Relaxed structures from a DFT study of the aqueous cleavage of the Si-H bond of SiH(SiH3)2-H (a cluster model of silicon) by water (helped by ethylenediamine); 3 further explicit waters

They can include metastable forms and fragments. Learned potentials proposed many of the starting structures.

The reactants' complex (2 C, 24 H, 2 N, 4 O and 3 Si atoms, singlet), relaxed in B3LYP-D4 in a continuum of water:
35
pbc="F F F"
Si 1.981 2.06 -1.482
Si 3.124 0.012 -1.39
Si 1.971 -1.714 -2.491
H 3.36 -0.376 0.028
O -2.449 -1.61 1.049
N -0.861 2.117 1.837
C -0.355 1.105 2.779
C 0.639 0.153 2.126
N 0.053 -0.628 1.029
O -2.756 1.089 0.124
O -1.554 0.107 -2.211
O -2.157 -2.586 -1.498
H 2.77 3.127 -0.809
H 1.773 2.453 -2.901
H 0.658 1.963 -0.819
H 4.454 0.189 -2.038
H 2.879 -2.869 -2.734
H 0.827 -2.186 -1.67
H 1.454 -1.242 -3.802
H -2.293 -2.347 -0.548
H -2.676 -2.125 1.837
H -2.884 0.191 0.489
H -0.081 2.625 1.412
H 0.146 1.566 3.651
H -1.216 0.534 3.163
H 1.522 0.73 1.788
H 0.994 -0.55 2.895
H 0.701 -1.36 0.738
H -1.489 -1.291 1.175
H -1.408 2.816 2.343
H -2.034 1.478 0.708
H -0.098 -0.039 0.208
H -1.951 0.534 -1.417
H -1.322 -3.08 -1.51
H -1.722 -0.848 -2.059

The products' complex (2 C, 24 H, 2 N, 4 O and 3 Si atoms, singlet), relaxed in B3LYP-D4 in a continuum of water:
35
pbc="F F F"
Si 2.368 -2.212 0.048
Si 1.254 -0.954 1.708
Si 2.587 0.952 2.122
H -1.021 -3.307 -0.836
O -0.27 -0.564 1.323
N -0.151 2.287 -2.169
C 0.511 0.98 -2.048
C -0.467 -0.176 -2.202
N -1.417 -0.271 -1.061
O -2.326 -2.052 2.114
O -1.121 1.859 1.944
O -2.351 2.472 -0.484
H 3.708 -2.649 0.536
H 2.587 -1.426 -1.199
H 1.611 -3.438 -0.336
H 1.332 -1.791 2.952
H 2.131 1.726 3.312
H 4.01 0.572 2.361
H 2.567 1.884 0.959
H -1.977 0.595 -0.952
H -0.804 0.925 1.752
H 0.52 3.033 -1.976
H -1.54 -1.494 1.844
H 1.305 0.837 -2.802
H 0.995 0.926 -1.061
H 0.083 -1.125 -2.249
H -1.051 -0.074 -3.129
H -0.906 -0.424 -0.127
H -2.068 -1.052 -1.192
H -2.691 -1.603 2.89
H -0.466 2.432 -3.132
H -1.676 1.784 2.734
H -1.743 -3.501 -0.979
H -1.549 2.521 -1.081
H -1.975 2.328 0.415

An intermediate (2 C, 24 H, 2 N, 4 O and 3 Si atoms, singlet), relaxed in B3LYP-D4 in a continuum of water:
35
pbc="F F F"
Si -1.75 2.263 0.254
Si -0.412 1.611 -1.562
Si 0.919 3.268 -2.561
H -0.511 0.236 -2.145
O 2.012 -2.935 -1.4
N 0.269 -1.583 0.444
C 0.577 -1.832 1.876
C -0.171 -0.885 2.804
N -1.617 -1.158 2.831
O -2.675 -1.638 0.353
O 0.997 0.888 -0.502
O 2.857 -0.387 -1.929
H -1.161 2.175 1.624
H -3.005 1.449 0.298
H -2.194 3.678 0.073
H -1.598 2.134 -2.49
H 0.22 4.587 -2.506
H 1.124 2.977 -4.013
H 2.285 3.489 -1.994
H 0.807 -2.219 -0.18
H 2.344 -2.048 -1.693
H 0.538 -0.6 0.158
H -0.74 -1.701 0.238
H 0.333 -2.88 2.103
H 1.66 -1.698 2.005
H 0.287 -0.969 3.805
H -0.021 0.152 2.466
H -1.8 -2.014 3.36
H -2.102 -0.408 3.328
H -2.383 -1.402 1.288
H -2.989 -0.804 -0.029
H 1.38 1.511 0.134
H 2.18 0.14 -1.413
H 1.574 -3.31 -2.179
H 2.766 -0.089 -2.846
